Relaxed point defects in Ga2MgSiN4 (Pmn21)

Each is one defect in a periodic cell, named by the atoms that it adds and removes. Nearby atoms may have rearranged, and its site needn't be the most stable one. Unless it was free, the lattice is the bulk crystal's, which may come from another functional.

N in place of one Mg atom (Ga16Mg7N33Si8, charge -5), loosely relaxed in r2SCAN:
64
Lattice="6.4034 5.3871 -5.0908 6.4034 -5.3871 -5.0908 -6.4034 5.3871 -5.0908" pbc="T T T"
N 6.404 4.703 -13.206
Ga 4.789 3.654 -12.654
Ga 8.022 3.658 -12.653
N 6.413 1.152 -10.952
N 2.489 3.302 -10.959
N 4.892 3.745 -10.7
N 7.904 3.761 -10.7
N 3.239 6.107 -10.715
N 1.834 8.966 -10.735
N 3.264 0.688 -10.61
N 9.551 0.672 -10.608
Ga 1.349 2.013 -10.256
Ga 4.78 1.853 -10.179
Ga 8.051 1.862 -10.183
Si 3.381 4.431 -10.167
Ga 1.624 7.089 -10.176
Mg 6.395 4.747 -10.071
Mg 0.004 9.723 -10.14
N 3.227 -1.071 -8.401
N 9.586 -1.079 -8.398
N 3.236 4.427 -8.407
N 6.406 -0.579 -8.283
N -1.409 1.826 -8.27
N 1.412 1.826 -8.269
N 4.961 1.832 -8.23
N 7.857 1.833 -8.232
N -1.423 7.176 -8.209
N 1.432 7.18 -8.208
N 6.407 4.645 -8.067
N 0.005 4.696 -7.916
Mg 3.198 0.868 -7.783
Mg 9.615 0.862 -7.784
Si 0.001 1.01 -7.653
Ga -1.589 3.671 -7.668
Ga 1.597 3.671 -7.667
Si 6.409 1.021 -7.647
Ga 4.811 3.64 -7.573
Ga 8.005 3.641 -7.576
Si 0.005 6.374 -7.586
Mg -3.234 6.371 -7.544
Mg 3.241 6.373 -7.538
Ga 5.004 -1.766 -7.381
Ga 7.784 -1.761 -7.378
N 6.386 -2.135 -6.055
N 3.875 -2.124 -5.88
N 0.002 1.148 -5.917
N 6.411 1.236 -5.944
N -1.771 3.613 -5.696
N 1.779 3.604 -5.697
N 3.177 0.715 -5.627
N 4.58 3.574 -5.643
Ga 5.054 -3.379 -5.169
Mg 0.007 4.584 -5.228
Si 3.021 -0.961 -5.082
Ga 4.793 1.698 -5.086
Ga -1.612 1.82 -5.071
Ga 1.618 1.812 -5.07
Si -3.166 4.432 -5.034
Si 3.174 4.42 -5.031
N 3.177 -0.961 -3.322
N -1.402 1.731 -3.162
N 1.407 1.735 -3.159
Si 0.003 0.953 -2.468
N 0.009 0.716 -0.754

N in place of one Mg atom (Ga16Mg7N33Si8, charge -4, atomic moments summing to 0.8 μB), loosely relaxed in r2SCAN:
64
Lattice="6.4034 5.3871 -5.0908 6.4034 -5.3871 -5.0908 -6.4034 5.3871 -5.0908" pbc="T T T"
N 6.406 4.692 -13.193
Ga 4.781 3.645 -12.675
Ga 8.032 3.647 -12.673
N 6.406 1.148 -10.952
N 2.336 3.376 -10.933
N 4.815 3.708 -10.722
N 7.983 3.712 -10.719
N 3.24 6.123 -10.691
N 1.82 8.975 -10.741
N 3.211 0.715 -10.613
N 9.599 0.708 -10.607
Ga 4.772 1.835 -10.175
Ga 8.041 1.836 -10.176
Ga 1.413 1.912 -10.222
Si 3.334 4.449 -10.162
Ga 1.612 7.098 -10.173
Mg 6.399 4.672 -10.139
Mg 0.003 9.741 -10.146
N 3.241 -1.066 -8.408
N 9.569 -1.073 -8.404
N 3.232 4.421 -8.41
N 6.407 -0.589 -8.282
N -1.413 1.807 -8.246
N 1.42 1.807 -8.244
N 4.955 1.821 -8.234
N 7.858 1.821 -8.234
N -1.424 7.174 -8.21
N 1.432 7.176 -8.21
N 6.406 4.637 -8.113
N 0.004 4.693 -7.909
Mg 3.201 0.863 -7.736
Mg 9.612 0.861 -7.741
Ga -1.581 3.665 -7.678
Ga 1.59 3.666 -7.677
Si 0.003 1 -7.632
Si 6.407 1.024 -7.646
Ga 4.811 3.634 -7.581
Ga 8.002 3.633 -7.584
Mg -3.229 6.342 -7.577
Si 0.004 6.37 -7.591
Mg 3.239 6.35 -7.567
Ga 5.011 -1.751 -7.453
Ga 7.799 -1.751 -7.451
N 6.407 1.253 -5.952
N 4.037 -2.037 -5.866
N 6.39 -2.027 -5.897
N 0.002 1.131 -5.894
N -1.778 3.632 -5.703
N 1.785 3.626 -5.701
N 3.172 0.732 -5.598
N 4.59 3.586 -5.647
Mg 0.004 4.58 -5.248
Ga 5.003 -3.467 -5.134
Si 3.068 -0.945 -5.077
Ga 4.8 1.708 -5.082
Ga -1.608 1.833 -5.065
Ga 1.614 1.829 -5.064
Si -3.182 4.436 -5.045
Si 3.186 4.431 -5.041
N 3.18 -0.972 -3.325
N -1.394 1.756 -3.145
N 1.403 1.756 -3.141
Si 0.004 0.929 -2.496
N 0.006 0.747 -0.777

Si in place of one Ga atom (Ga15Mg8N32Si9, charge +1), relaxed in r2SCAN:
64
Lattice="6.4034 5.3871 -5.0908 6.4034 -5.3871 -5.0908 -6.4034 5.3871 -5.0908" pbc="T T T"
N 6.405 4.662 -13.224
Ga 4.818 3.607 -12.729
Ga 7.99 3.606 -12.715
N 6.385 1.043 -10.968
N 4.644 3.626 -10.778
N 8.172 3.625 -10.771
N 1.764 9.002 -10.777
N 9.626 0.724 -10.666
N 1.8 3.468 -10.727
N 3.186 6.082 -10.66
N 3.05 0.802 -10.601
Si 1.604 1.787 -10.182
Ga 4.794 1.794 -10.168
Ga 8.012 1.777 -10.18
Si 3.223 4.401 -10.154
Mg 6.411 4.551 -10.21
Ga 1.604 7.158 -10.168
N 3.197 -1.051 -8.421
N 9.6 -1.064 -8.424
N 1.399 1.771 -8.409
N 3.209 4.32 -8.421
N -1.439 1.771 -8.235
N 4.981 1.757 -8.229
N 7.83 1.763 -8.233
N -1.432 7.144 -8.224
N 1.427 7.148 -8.219
N 6.42 -0.739 -8.096
N 0.001 4.656 -8.129
N 6.406 4.675 -8.083
Mg 3.197 0.87 -7.692
Mg 9.599 0.856 -7.674
Si -0.016 0.958 -7.667
Ga 1.587 3.623 -7.652
Mg 3.209 6.247 -7.672
Ga 4.812 -1.773 -7.631
Ga 8.001 -1.798 -7.642
Si 6.412 0.955 -7.62
Ga -1.596 3.62 -7.635
Ga 4.82 3.604 -7.621
Ga 7.999 3.603 -7.636
Si -0.003 6.342 -7.624
N 6.407 1.043 -5.877
N 0.014 1.089 -5.926
N 6.537 -4.251 -5.841
N 4.624 -1.764 -5.687
N 1.784 3.616 -5.71
N 4.638 3.623 -5.677
N -1.802 3.662 -5.681
N 3.199 0.729 -5.6
Ga 4.793 -3.593 -5.082
Si 3.197 -0.953 -5.083
Mg 6.402 -0.876 -5.133
Ga -1.614 1.786 -5.095
Ga 1.623 1.78 -5.1
Ga 4.793 1.768 -5.086
Si -3.244 4.432 -5.062
Si 3.207 4.423 -5.082
Mg 0.005 4.516 -5.117
Mg 6.408 4.523 -5.135
N 3.2 -1.045 -3.336
N 1.443 1.762 -3.164
N -1.407 1.762 -3.126
Mg 3.197 0.867 -2.581
Si 0.035 0.975 -2.538
